Relaxed surfaces of Ni8In4Cu3Sn4 (Amm2)

Miller indices refer to the conventional cell with roughly a = 5.2 Å, b = 8.3 Å, c = 14.3 Å. A slab's termination, or an adsorbate's site, needn't be the most stable one. Unless it was free, the lattice is the bulk crystal's, which may come from another functional.

A (001) slab (6 Cu, 8 In, 16 Ni and 8 Sn atoms), relaxed in r2SCAN with the first 19 atoms held:
38
Lattice="5.1935 0 0 0 8.1266 0 0 0 27.1741" pbc="T T F"
In 0 2.094 6.056
In 0 6.033 6.056
Ni 1.288 0 6.774
Ni 3.905 0 6.774
Ni 1.397 4.063 6.89
Ni 3.797 4.063 6.89
Sn 2.597 1.848 7.917
Sn 2.597 6.279 7.917
In 0 0 8.98
In 0 4.063 8.986
Cu 2.597 4.063 9.162
Ni 1.294 2.062 10.355
Ni 3.9 2.062 10.355
Ni 1.294 6.064 10.355
Ni 3.9 6.064 10.355
Cu 0 0 11.466
Sn 2.597 0 11.455
Cu 0 4.063 11.483
Sn 2.597 4.063 11.664
In 0 2.007 13.007
In 0 6.12 13.007
Ni 1.312 4.063 13.841
Ni 3.882 4.063 13.841
Ni 1.39 0 13.85
Ni 3.803 0 13.85
Sn 2.597 2.205 15.063
Sn 2.597 5.921 15.063
In 0 0 16.024
In 0 4.063 16.027
Cu 2.597 0 16.254
Ni 1.28 1.973 17.468
Ni 3.914 1.973 17.468
Ni 1.28 6.153 17.468
Ni 3.914 6.153 17.468
Sn 2.597 4.063 18.294
Cu 0 4.063 18.495
Cu 0 0 18.583
Sn 2.597 0 18.84

A (001) slab (6 Cu, 8 In, 16 Ni and 8 Sn atoms), relaxed in r2SCAN with the first 19 atoms held:
38
Lattice="5.1935 0 0 0 8.1266 0 0 0 27.1741" pbc="T T F"
Sn 2.597 0 5.846
Cu 0 0 6.095
Cu 0 4.063 6.175
Sn 2.597 4.063 6.39
Ni 1.281 1.974 7.216
Ni 3.913 1.974 7.216
Ni 1.281 6.153 7.216
Ni 3.913 6.153 7.216
Cu 2.597 0 8.432
In 0 4.063 8.64
In 0 0 8.652
Sn 2.597 2.207 9.636
Sn 2.597 5.92 9.636
Ni 1.395 0 10.822
Ni 3.799 0 10.822
Ni 1.305 4.063 10.823
Ni 3.889 4.063 10.823
In 0 2.005 11.664
In 0 6.122 11.664
Sn 2.597 4.063 13.009
Cu 0 0 13.193
Sn 2.597 0 13.234
Cu 0 4.063 13.154
Ni 1.295 2.052 14.348
Ni 3.899 2.052 14.348
Ni 1.295 6.074 14.348
Ni 3.899 6.074 14.348
Cu 2.597 4.063 15.512
In 0 0 15.693
In 0 4.063 15.671
Sn 2.597 1.85 16.767
Sn 2.597 6.277 16.767
Ni 1.393 4.063 17.777
Ni 3.801 4.063 17.777
Ni 1.288 0 17.902
Ni 3.906 0 17.902
In 0 2.094 18.615
In 0 6.033 18.615

A (001) slab with H added as an adsorbate (12 Cu, 1 H, 16 In, 32 Ni and 16 Sn atoms), relaxed in r2SCAN with the first 38 atoms held:
77
Lattice="5.1935 8.1266 0 -5.1935 8.1266 0 0 0 27.1741" pbc="T T F"
Sn -2.597 8.127 5.846
Sn 2.597 8.127 5.846
Cu 0 0 6.095
Cu 0 8.127 6.095
Cu 0 4.063 6.175
Cu 0 12.19 6.175
Sn -2.597 4.063 6.39
Sn 2.597 4.063 6.39
Ni -3.913 6.153 7.216
Ni -1.281 6.153 7.216
Ni 1.281 6.153 7.216
Ni 3.913 6.153 7.216
Ni -3.913 10.1 7.216
Ni -1.281 10.1 7.216
Ni 1.281 10.1 7.216
Ni 3.913 10.1 7.216
Cu -2.597 8.127 8.432
Cu 2.597 8.127 8.432
In 0 4.063 8.64
In 0 12.19 8.64
In 0 0 8.652
In 0 8.127 8.652
Sn -2.597 5.92 9.636
Sn 2.597 5.92 9.636
Sn -2.597 10.334 9.636
Sn 2.597 10.334 9.636
Ni -1.305 4.063 10.823
Ni 1.305 4.063 10.823
Ni -3.799 8.127 10.822
Ni -1.395 8.127 10.822
Ni 1.395 8.127 10.822
Ni 3.799 8.127 10.822
Ni -1.305 12.19 10.823
Ni 1.305 12.19 10.823
In 0 2.005 11.664
In 0 6.122 11.664
In 0 10.132 11.664
In 0 14.248 11.664
Sn -2.597 4.063 13.011
Sn 2.597 4.063 13.009
Cu 0 0 13.188
Cu 0.001 4.063 13.174
Sn -2.597 8.12 13.234
Cu 0 8.127 13.188
Sn 2.597 8.133 13.234
Cu -0.001 12.19 13.174
Ni -1.293 2.057 14.348
Ni 1.297 2.054 14.331
Ni -1.293 6.07 14.348
Ni 1.297 6.073 14.331
Ni -1.297 10.181 14.331
Ni 1.293 10.184 14.348
Ni -1.297 14.199 14.331
Ni 1.293 14.196 14.348
Cu -2.597 4.063 15.511
Cu 2.597 4.063 15.517
In 0 0 15.684
In 0.015 4.063 15.703
In 0 8.127 15.684
In -0.015 12.19 15.703
Sn 2.597 6.296 16.726
Sn -2.597 9.957 16.726
Sn -2.597 6.278 16.759
Sn 2.597 9.975 16.759
Ni -1.399 4.063 17.783
Ni 1.399 12.19 17.783
Ni 1.401 4.063 17.866
Ni -3.905 8.132 17.89
Ni -1.288 8.132 17.89
Ni 1.288 8.121 17.89
Ni 3.905 8.121 17.89
Ni -1.401 12.19 17.866
In -0.006 2.089 18.632
In -0.006 6.037 18.632
In 0.006 10.216 18.632
In 0.006 14.164 18.632
H 2.597 4.063 18.946

A (001) slab with H added as an adsorbate (12 Cu, 1 H, 16 In, 32 Ni and 16 Sn atoms), relaxed in r2SCAN with the first 38 atoms held:
77
Lattice="5.1935 8.1266 0 -5.1935 8.1266 0 0 0 27.1741" pbc="T T F"
In 0 2.094 6.056
In 0 6.033 6.056
In 0 10.221 6.056
In 0 14.159 6.056
Ni -3.905 8.127 6.774
Ni -1.288 8.127 6.774
Ni 1.288 8.127 6.774
Ni 3.905 8.127 6.774
Ni -1.397 4.063 6.89
Ni 1.397 4.063 6.89
Ni -1.397 12.19 6.89
Ni 1.397 12.19 6.89
Sn -2.597 6.279 7.917
Sn 2.597 6.279 7.917
Sn -2.597 9.975 7.917
Sn 2.597 9.975 7.917
In 0 0 8.98
In 0 4.063 8.986
In 0 8.127 8.98
In 0 12.19 8.986
Cu -2.597 4.063 9.162
Cu 2.597 4.063 9.162
Ni -1.294 2.062 10.355
Ni 1.294 2.062 10.355
Ni -1.294 6.064 10.355
Ni 1.294 6.064 10.355
Ni -1.294 10.189 10.355
Ni 1.294 10.189 10.355
Ni -1.294 14.191 10.355
Ni 1.294 14.191 10.355
Cu 0 0 11.466
Cu 0 4.063 11.483
Sn -2.597 8.127 11.455
Cu 0 8.127 11.466
Sn 2.597 8.127 11.455
Cu 0 12.19 11.483
Sn -2.597 4.063 11.664
Sn 2.597 4.063 11.664
In -0.003 2.003 13.011
In -0.003 6.12 13.015
In -0.003 10.135 13.009
In -0.003 14.247 13.014
Ni -1.316 4.061 13.838
Ni 1.313 4.061 13.836
Ni -1.394 8.127 13.848
Ni 1.389 8.126 13.847
Ni -1.314 12.191 13.845
Ni 1.31 12.192 13.844
Ni -3.806 8.125 13.854
Ni 3.802 8.125 13.856
Sn 2.592 5.926 15.05
Sn -2.595 5.927 15.05
Sn -2.595 10.322 15.053
Sn 2.59 10.322 15.053
In 0 4.023 16.008
In -0.001 8.159 16.009
In 0 12.196 16.026
In -0.001 16.248 16.024
Cu -2.594 8.122 16.267
Cu 2.593 8.121 16.267
Ni 1.271 1.988 17.468
Ni -3.905 6.157 17.478
Ni -1.315 6.161 17.514
Ni 1.311 6.163 17.516
Ni 3.901 6.157 17.479
Ni -1.276 10.098 17.472
Ni 1.272 10.098 17.473
Ni 3.919 10.115 17.467
Sn -2.582 12.168 18.291
Sn 2.578 12.169 18.29
Cu -0.003 4.039 18.481
H -0.003 6.166 18.507
Cu -0.003 12.217 18.497
Cu -0.004 8.147 18.579
Cu 5.191 8.121 18.584
Sn -2.62 8.193 18.849
Sn 2.615 8.194 18.849

A (001) slab with CH3 added as an adsorbate (1 C, 12 Cu, 3 H, 16 In, 32 Ni and 16 Sn atoms), relaxed in r2SCAN with the first 38 atoms held:
80
Lattice="5.1935 8.1266 0 -5.1935 8.1266 0 0 0 27.1741" pbc="T T F"
Sn -2.597 8.127 5.846
Sn 2.597 8.127 5.846
Cu 0 0 6.095
Cu 0 8.127 6.095
Cu 0 4.063 6.175
Cu 0 12.19 6.175
Sn -2.597 4.063 6.39
Sn 2.597 4.063 6.39
Ni -3.913 6.153 7.216
Ni -1.281 6.153 7.216
Ni 1.281 6.153 7.216
Ni 3.913 6.153 7.216
Ni -3.913 10.1 7.216
Ni -1.281 10.1 7.216
Ni 1.281 10.1 7.216
Ni 3.913 10.1 7.216
Cu -2.597 8.127 8.432
Cu 2.597 8.127 8.432
In 0 4.063 8.64
In 0 12.19 8.64
In 0 0 8.652
In 0 8.127 8.652
Sn -2.597 5.92 9.636
Sn 2.597 5.92 9.636
Sn -2.597 10.334 9.636
Sn 2.597 10.334 9.636
Ni -1.305 4.063 10.823
Ni 1.305 4.063 10.823
Ni -3.799 8.127 10.822
Ni -1.395 8.127 10.822
Ni 1.395 8.127 10.822
Ni 3.799 8.127 10.822
Ni -1.305 12.19 10.823
Ni 1.305 12.19 10.823
In 0 2.005 11.664
In 0 6.122 11.664
In 0 10.132 11.664
In 0 14.248 11.664
Sn -2.593 4.063 13.012
Sn -2.595 12.19 13.008
Cu 0.001 0.001 13.181
Cu 0.001 4.063 13.183
Sn -2.596 8.139 13.235
Cu 0.001 8.126 13.181
Sn 2.598 8.114 13.235
Cu 0.004 12.19 13.186
Ni -1.299 2.052 14.328
Ni 1.294 2.063 14.339
Ni -1.299 6.074 14.328
Ni 1.294 6.064 14.339
Ni -1.283 10.187 14.345
Ni 1.3 10.183 14.322
Ni -1.283 14.193 14.345
Ni 1.3 14.197 14.322
Cu -2.583 4.063 15.528
Cu -2.586 12.19 15.507
In -0.02 4.063 15.722
In -5.19 8.127 15.673
In 0.003 8.126 15.673
In 0.039 12.19 15.728
Sn -2.615 6.273 16.732
Sn 2.598 6.298 16.723
Sn -2.596 9.955 16.723
Sn 2.578 9.98 16.732
Ni 1.428 4.063 17.777
Ni -1.404 12.19 17.781
Ni -1.424 4.063 17.931
Ni -3.902 8.103 17.879
Ni -1.306 8.083 17.869
Ni 1.291 8.15 17.879
Ni 3.888 8.17 17.869
Ni 1.375 12.19 17.951
In 0.055 2.084 18.588
In 0.055 6.042 18.588
In -0.085 10.173 18.599
In -0.085 14.207 18.599
C -2.459 4.063 19.651
H 1.607 12.19 19.76
H -2.177 4.952 20.219
H 3.017 11.301 20.219

A (001) slab with CH3 added as an adsorbate (1 C, 12 Cu, 3 H, 16 In, 32 Ni and 16 Sn atoms), relaxed in r2SCAN with the first 38 atoms held:
80
Lattice="5.1935 8.1266 0 -5.1935 8.1266 0 0 0 27.1741" pbc="T T F"
In 0 2.094 6.056
In 0 6.033 6.056
In 0 10.221 6.056
In 0 14.159 6.056
Ni -3.905 8.127 6.774
Ni -1.288 8.127 6.774
Ni 1.288 8.127 6.774
Ni 3.905 8.127 6.774
Ni -1.397 4.063 6.89
Ni 1.397 4.063 6.89
Ni -1.397 12.19 6.89
Ni 1.397 12.19 6.89
Sn -2.597 6.279 7.917
Sn 2.597 6.279 7.917
Sn -2.597 9.975 7.917
Sn 2.597 9.975 7.917
In 0 0 8.98
In 0 4.063 8.986
In 0 8.127 8.98
In 0 12.19 8.986
Cu -2.597 4.063 9.162
Cu 2.597 4.063 9.162
Ni -1.294 2.062 10.355
Ni 1.294 2.062 10.355
Ni -1.294 6.064 10.355
Ni 1.294 6.064 10.355
Ni -1.294 10.189 10.355
Ni 1.294 10.189 10.355
Ni -1.294 14.191 10.355
Ni 1.294 14.191 10.355
Cu 0 0 11.466
Cu 0 4.063 11.483
Sn -2.597 8.127 11.455
Cu 0 8.127 11.466
Sn 2.597 8.127 11.455
Cu 0 12.19 11.483
Sn -2.597 4.063 11.664
Sn 2.597 4.063 11.664
In 0.006 2.006 13.011
In -0.007 6.12 13.011
In -0.007 10.133 13.011
In 0.006 14.247 13.011
Ni -1.309 4.062 13.845
Ni 1.309 4.064 13.845
Ni 1.395 8.127 13.835
Ni 3.797 8.127 13.834
Ni -1.309 12.191 13.845
Ni 1.309 12.189 13.845
Ni -3.795 8.127 13.856
Ni -1.398 8.127 13.856
Sn -2.597 5.922 15.08
Sn 2.596 5.92 15.063
Sn -2.597 10.331 15.08
Sn 2.596 10.333 15.063
In 0 4.062 16.038
In 0.005 8.127 15.992
In 5.186 8.127 15.991
In 0 12.191 16.038
Cu -2.598 8.127 16.305
Cu 2.596 8.127 16.251
Ni 1.284 6.142 17.474
Ni 3.908 6.141 17.473
Ni -3.918 6.174 17.502
Ni -1.278 6.174 17.505
Ni -3.918 10.08 17.502
Ni -1.278 10.079 17.505
Ni 1.284 10.111 17.474
Ni 3.908 10.112 17.473
Sn -2.597 4.091 18.285
Sn -2.597 12.162 18.285
Cu -0.001 4.066 18.509
Cu 0.03 8.127 18.522
Cu 5.165 8.127 18.521
Cu -0.001 12.187 18.509
Sn 2.597 8.127 18.826
Sn -2.596 8.127 18.894
C -2.597 8.127 21.077
H -3.117 7.233 21.417
H -1.57 8.127 21.434
H -3.117 9.02 21.417

A (011) slab (6 Cu, 8 In, 16 Ni and 8 Sn atoms), relaxed in r2SCAN with the first 19 atoms held:
38
Lattice="5.1935 0 0 0 8.1715 0 0 0 27.6081" pbc="T T F"
Cu 0 8.141 10.843
Sn 2.597 7.984 10.933
Sn 2.597 4.134 11
Ni 1.294 1.944 12.017
Ni 3.9 1.944 12.017
Ni 1.305 6.087 12.02
Ni 3.889 6.087 12.02
In 0 4.169 13.119
In 0 7.84 13.387
Sn 2.597 5.98 14.221
Cu 0 2.005 14.359
Sn 2.597 2.014 14.354
Ni 1.395 8.106 15.546
Ni 3.799 8.106 15.546
Ni 1.294 3.995 15.596
Ni 3.9 3.995 15.596
In 0 6.228 16.622
Cu 2.597 6.038 16.731
In 0 1.663 16.866
Sn 2.597 1.898 7.172
Cu 0 6.251 7.442
Sn 2.597 6.173 7.585
Ni 1.381 4.053 8.418
Ni 3.813 4.053 8.418
Ni 1.293 8.144 8.599
Ni 3.901 8.144 8.599
In 0 2.166 9.442
Cu 2.597 2.015 9.712
In 0 5.689 9.864
Cu 0 3.985 17.816
Sn 2.597 3.799 18.019
Sn 2.597 0.045 18.117
Ni 1.293 5.935 18.918
Ni 3.9 5.935 18.918
Ni 1.239 1.993 19.142
Ni 3.954 1.993 19.142
In 0 7.987 19.825
In 0 4.036 20.392

A (011) slab (6 Cu, 8 In, 16 Ni and 8 Sn atoms), relaxed in r2SCAN with the first 19 atoms held:
38
Lattice="5.1935 0 0 0 8.1715 0 0 0 27.6081" pbc="T T F"
Sn 2.597 1.898 5.922
Cu 0 6.251 6.192
Sn 2.597 6.173 6.335
Ni 1.381 4.053 7.168
Ni 3.813 4.053 7.168
Ni 1.293 8.144 7.349
Ni 3.901 8.144 7.349
In 0 2.166 8.192
Cu 2.597 2.015 8.462
In 0 5.689 8.614
Cu 0 8.141 9.593
Sn 2.597 4.134 9.75
Sn 2.597 7.984 9.683
Ni 1.294 1.944 10.767
Ni 3.9 1.944 10.767
Ni 1.305 6.087 10.77
Ni 3.889 6.087 10.77
In 0 4.169 11.869
In 0 7.84 12.137
Sn 2.597 5.982 12.961
Cu 0 2.001 13.131
Sn 2.597 1.994 13.079
Ni 1.319 3.959 14.322
Ni 3.874 3.959 14.322
Ni 1.4 8.133 14.316
Ni 3.793 8.133 14.316
In 0 6.174 15.158
Cu 2.597 6.061 15.466
In 0 1.65 15.654
Cu 0 4.011 16.518
Sn 2.597 3.813 16.756
Sn 2.597 0.061 16.861
Ni 1.268 5.961 17.583
Ni 3.925 5.961 17.583
Ni 1.246 2.015 17.907
Ni 3.947 2.015 17.907
In 0 7.999 18.55
In 0 4.076 19.095

A (011) slab (6 Cu, 8 In, 16 Ni and 8 Sn atoms), relaxed in r2SCAN with the first 19 atoms held:
38
Lattice="5.1935 0 0 0 8.1715 0 0 0 27.6081" pbc="T T F"
In 0 4.036 5.967
In 0 7.987 6.533
Ni 1.239 1.993 7.216
Ni 3.954 1.993 7.216
Ni 1.293 5.935 7.44
Ni 3.9 5.935 7.44
Sn 2.597 0.045 8.241
Sn 2.597 3.799 8.339
Cu 0 3.985 8.542
In 0 1.663 9.492
Cu 2.597 6.038 9.627
In 0 6.228 9.736
Ni 1.294 3.995 10.762
Ni 3.9 3.995 10.762
Ni 1.395 8.106 10.812
Ni 3.799 8.106 10.812
Cu 0 2.005 11.999
Sn 2.597 2.014 12.004
Sn 2.597 5.98 12.137
In 0 7.835 12.964
In 0 4.184 13.217
Ni 1.27 1.954 14.339
Ni 3.923 1.954 14.339
Ni 1.311 6.088 14.332
Ni 3.883 6.088 14.332
Sn 2.597 4.137 15.381
Sn 2.597 8.008 15.397
Cu 0 8.138 15.524
In 0 5.686 16.486
Cu 2.597 2.012 16.651
In 0 2.167 16.922
Ni 1.295 8.145 17.753
Ni 3.898 8.145 17.753
Ni 1.379 4.055 17.944
Ni 3.815 4.055 17.944
Sn 2.597 6.176 18.768
Cu 0 6.251 18.907
Sn 2.597 1.899 19.188

A (011) slab with H added as an adsorbate (12 Cu, 1 H, 16 In, 32 Ni and 16 Sn atoms), relaxed in r2SCAN with the first 38 atoms held:
77
Lattice="5.1935 8.1715 0 -5.1935 8.1715 0 0 0 27.6081" pbc="T T F"
In 0 4.036 5.967
In 0 12.208 5.967
In 0 7.987 6.533
In 0 16.158 6.533
Ni -1.239 1.993 7.216
Ni 1.239 1.993 7.216
Ni -1.239 10.164 7.216
Ni 1.239 10.164 7.216
Ni -1.293 5.935 7.44
Ni 1.293 5.935 7.44
Ni -1.293 14.106 7.44
Ni 1.293 14.106 7.44
Sn -2.597 8.217 8.241
Sn 2.597 8.217 8.241
Sn -2.597 11.971 8.339
Sn 2.597 11.971 8.339
Cu 0 3.985 8.542
Cu 0 12.156 8.542
In 0 1.663 9.492
In 0 9.834 9.492
Cu -2.597 6.038 9.627
Cu 2.597 6.038 9.627
In 0 6.228 9.736
In 0 14.399 9.736
Ni -1.294 3.995 10.762
Ni 1.294 3.995 10.762
Ni -3.799 8.106 10.812
Ni -1.395 8.106 10.812
Ni 1.395 8.106 10.812
Ni 3.799 8.106 10.812
Ni -1.294 12.166 10.762
Ni 1.294 12.166 10.762
Cu 0 2.005 11.999
Sn -2.597 10.186 12.004
Cu 0 10.177 11.999
Sn 2.597 10.186 12.004
Sn -2.597 5.98 12.137
Sn 2.597 5.98 12.137
In 0 7.84 12.968
In 0 16.016 12.972
In 0 4.187 13.224
In 0 12.354 13.217
Ni -1.311 6.095 14.339
Ni 1.311 6.095 14.339
Ni -3.925 10.121 14.337
Ni -1.27 10.126 14.344
Ni 1.27 10.126 14.344
Ni 3.925 10.121 14.337
Ni -1.317 14.262 14.322
Ni 1.317 14.262 14.322
Sn -2.588 4.124 15.353
Sn 2.588 4.124 15.353
Sn -2.603 8.013 15.407
Sn 2.603 8.013 15.407
Cu 0 8.132 15.52
Cu 0 16.279 15.536
In 0 13.795 16.43
In 0 5.681 16.484
Cu -2.603 10.197 16.666
Cu 2.603 10.197 16.666
In 0 2.19 16.849
In 0 10.352 16.884
Ni -3.871 8.213 17.839
Ni -1.292 8.159 17.761
Ni 1.292 8.159 17.761
Ni 3.871 8.213 17.839
Ni -1.384 4.039 17.932
Ni 1.384 4.039 17.932
Ni -1.346 12.246 17.984
Ni 1.346 12.246 17.984
Sn -2.572 6.156 18.713
Sn 2.572 6.156 18.713
H 0 16.203 18.799
Cu 0 6.251 18.903
Cu 0 14.391 18.857
Sn -2.474 10.132 19.195
Sn 2.474 10.132 19.195

A (011) slab with H added as an adsorbate (12 Cu, 1 H, 16 In, 32 Ni and 16 Sn atoms), relaxed in r2SCAN with the first 38 atoms held:
77
Lattice="5.1935 8.1715 0 -5.1935 8.1715 0 0 0 27.6081" pbc="T T F"
In 0 4.036 5.967
In 0 12.208 5.967
In 0 7.987 6.533
In 0 16.158 6.533
Ni -1.239 1.993 7.216
Ni 1.239 1.993 7.216
Ni -1.239 10.164 7.216
Ni 1.239 10.164 7.216
Ni -1.293 5.935 7.44
Ni 1.293 5.935 7.44
Ni -1.293 14.106 7.44
Ni 1.293 14.106 7.44
Sn -2.597 8.217 8.241
Sn 2.597 8.217 8.241
Sn -2.597 11.971 8.339
Sn 2.597 11.971 8.339
Cu 0 3.985 8.542
Cu 0 12.156 8.542
In 0 1.663 9.492
In 0 9.834 9.492
Cu -2.597 6.038 9.627
Cu 2.597 6.038 9.627
In 0 6.228 9.736
In 0 14.399 9.736
Ni -1.294 3.995 10.762
Ni 1.294 3.995 10.762
Ni -3.799 8.106 10.812
Ni -1.395 8.106 10.812
Ni 1.395 8.106 10.812
Ni 3.799 8.106 10.812
Ni -1.294 12.166 10.762
Ni 1.294 12.166 10.762
Cu 0 2.005 11.999
Sn -2.597 10.186 12.004
Cu 0 10.177 11.999
Sn 2.597 10.186 12.004
Sn -2.597 5.98 12.137
Sn 2.597 5.98 12.137
In 0 7.838 12.966
In 0 16.007 12.961
In 0 4.184 13.225
In 0 12.353 13.225
Ni -1.312 6.092 14.338
Ni 1.312 6.092 14.338
Ni -3.924 10.131 14.344
Ni -1.268 10.127 14.341
Ni 1.268 10.127 14.341
Ni 3.924 10.131 14.344
Ni -1.313 14.264 14.329
Ni 1.313 14.264 14.329
Sn -2.598 4.128 15.353
Sn 2.598 4.128 15.353
Sn -2.599 8.017 15.398
Sn 2.599 8.017 15.398
Cu 0 8.109 15.523
Cu 0 16.32 15.51
In 0 5.651 16.483
In 0 13.865 16.471
Cu -2.592 10.197 16.661
Cu 2.592 10.197 16.661
In 0 2.16 16.933
In 0 10.346 16.865
Ni -1.291 8.173 17.75
Ni 1.291 8.173 17.75
Ni -3.914 8.125 17.76
Ni 3.914 8.125 17.76
Ni -1.423 4.042 17.921
Ni 1.423 4.042 17.921
Ni -1.319 12.21 18.083
Ni 1.319 12.21 18.083
Sn -2.577 6.186 18.716
Sn 2.577 6.186 18.716
Cu 0 6.308 18.888
Cu 0 14.38 18.919
H 0 12.412 19.033
Sn -2.616 10.042 19.193
Sn 2.616 10.042 19.193

A (011) slab with H added as an adsorbate (12 Cu, 1 H, 16 In, 32 Ni and 16 Sn atoms), relaxed in r2SCAN with the first 38 atoms held:
77
Lattice="5.1935 8.1715 0 -5.1935 8.1715 0 0 0 27.6081" pbc="T T F"
Sn -2.597 10.07 5.922
Sn 2.597 10.07 5.922
Cu 0 6.251 6.192
Cu 0 14.423 6.192
Sn -2.597 6.173 6.335
Sn 2.597 6.173 6.335
Ni -1.381 4.053 7.168
Ni 1.381 4.053 7.168
Ni -1.381 12.224 7.168
Ni 1.381 12.224 7.168
Ni -3.901 8.144 7.349
Ni -1.293 8.144 7.349
Ni 1.293 8.144 7.349
Ni 3.901 8.144 7.349
In 0 2.166 8.192
In 0 10.338 8.192
Cu -2.597 10.187 8.462
Cu 2.597 10.187 8.462
In 0 5.689 8.614
In 0 13.86 8.614
Cu 0 8.141 9.593
Cu 0 16.312 9.593
Sn -2.597 4.134 9.75
Sn 2.597 4.134 9.75
Sn -2.597 7.984 9.683
Sn 2.597 7.984 9.683
Ni -1.305 6.087 10.77
Ni 1.305 6.087 10.77
Ni -3.9 10.115 10.767
Ni -1.294 10.115 10.767
Ni 1.294 10.115 10.767
Ni 3.9 10.115 10.767
Ni -1.305 14.258 10.77
Ni 1.305 14.258 10.77
In 0 4.169 11.869
In 0 12.34 11.869
In 0 7.84 12.137
In 0 16.012 12.137
Sn -2.597 5.99 12.959
Sn 2.597 5.988 12.962
Cu 0 2.001 13.147
Sn -2.597 10.165 13.076
Cu 0 10.173 13.147
Sn 2.597 10.165 13.087
Ni -1.318 3.956 14.321
Ni 1.32 3.964 14.311
Ni -3.793 8.127 14.302
Ni -1.4 8.127 14.302
Ni 1.393 8.151 14.325
Ni 3.801 8.151 14.325
Ni -1.32 12.136 14.311
Ni 1.318 12.128 14.322
In 0 6.176 15.161
In 0 14.348 15.162
Cu -2.596 6.017 15.451
Cu 2.597 6.107 15.457
In 0.044 1.648 15.679
In -0.045 9.82 15.679
Cu 0.004 4.011 16.52
Cu -0.004 12.183 16.521
Sn -2.597 12.017 16.717
Sn -2.597 8.212 16.803
Sn 2.597 11.976 16.765
Sn 2.597 8.254 16.873
Ni -1.271 5.972 17.575
Ni 1.269 5.978 17.571
Ni -1.269 14.149 17.571
Ni 1.271 14.143 17.576
Ni -1.217 2.023 17.905
Ni 1.217 10.194 17.905
Ni -3.888 10.216 18.015
Ni -1.306 10.216 18.015
In -0.017 8.012 18.55
In 0.018 16.183 18.55
H -2.597 10.196 18.972
In -0.019 4.104 19.094
In 0.018 12.275 19.094

A (011) slab with CH3 added as an adsorbate (1 C, 12 Cu, 3 H, 16 In, 32 Ni and 16 Sn atoms), relaxed in r2SCAN with the first 38 atoms held:
80
Lattice="5.1935 8.1715 0 -5.1935 8.1715 0 0 0 27.6081" pbc="T T F"
Sn -2.597 10.07 5.922
Sn 2.597 10.07 5.922
Cu 0 6.251 6.192
Cu 0 14.423 6.192
Sn -2.597 6.173 6.335
Sn 2.597 6.173 6.335
Ni -1.381 4.053 7.168
Ni 1.381 4.053 7.168
Ni -1.381 12.224 7.168
Ni 1.381 12.224 7.168
Ni -3.901 8.144 7.349
Ni -1.293 8.144 7.349
Ni 1.293 8.144 7.349
Ni 3.901 8.144 7.349
In 0 2.166 8.192
In 0 10.338 8.192
Cu -2.597 10.187 8.462
Cu 2.597 10.187 8.462
In 0 5.689 8.614
In 0 13.86 8.614
Cu 0 8.141 9.593
Cu 0 16.312 9.593
Sn -2.597 4.134 9.75
Sn 2.597 4.134 9.75
Sn -2.597 7.984 9.683
Sn 2.597 7.984 9.683
Ni -1.305 6.087 10.77
Ni 1.305 6.087 10.77
Ni -3.9 10.115 10.767
Ni -1.294 10.115 10.767
Ni 1.294 10.115 10.767
Ni 3.9 10.115 10.767
Ni -1.305 14.258 10.77
Ni 1.305 14.258 10.77
In 0 4.169 11.869
In 0 12.34 11.869
In 0 7.84 12.137
In 0 16.012 12.137
Sn -2.588 5.978 12.963
Sn 2.589 5.978 12.963
Cu 0.001 2.001 13.096
Sn -2.599 10.169 13.092
Cu 0.001 10.172 13.129
Sn 2.6 10.169 13.092
Ni -3.794 8.14 14.315
Ni -1.394 8.124 14.317
Ni 1.396 8.124 14.317
Ni 3.796 8.14 14.315
Ni -1.314 12.138 14.319
Ni 1.316 12.138 14.319
Ni -1.306 3.949 14.378
Ni 1.308 3.949 14.378
In 0.001 6.148 15.167
In 0.001 14.353 15.152
Cu -2.602 6.068 15.458
Cu 2.604 6.069 15.457
In 0.001 1.703 15.611
In 0.001 9.827 15.648
Cu 0.002 12.19 16.519
Cu 0.002 4.016 16.676
Sn -2.601 8.245 16.849
Sn 2.604 8.245 16.85
Sn -2.59 12.01 16.773
Sn 2.594 12.01 16.775
Ni -1.273 6 17.566
Ni 1.276 6 17.566
Ni -1.261 14.152 17.578
Ni 1.264 14.152 17.578
Ni -1.242 2.021 17.858
Ni 1.246 2.021 17.857
Ni -1.246 10.198 17.896
Ni 1.248 10.198 17.897
In 0.001 8.015 18.547
In 0.002 16.2 18.559
In 0.001 12.26 19.099
In 0.007 4.114 19.191
C 0.001 4.32 21.342
H 0.636 5.157 21.627
H -1.019 4.509 21.674
H 0.369 3.404 21.8
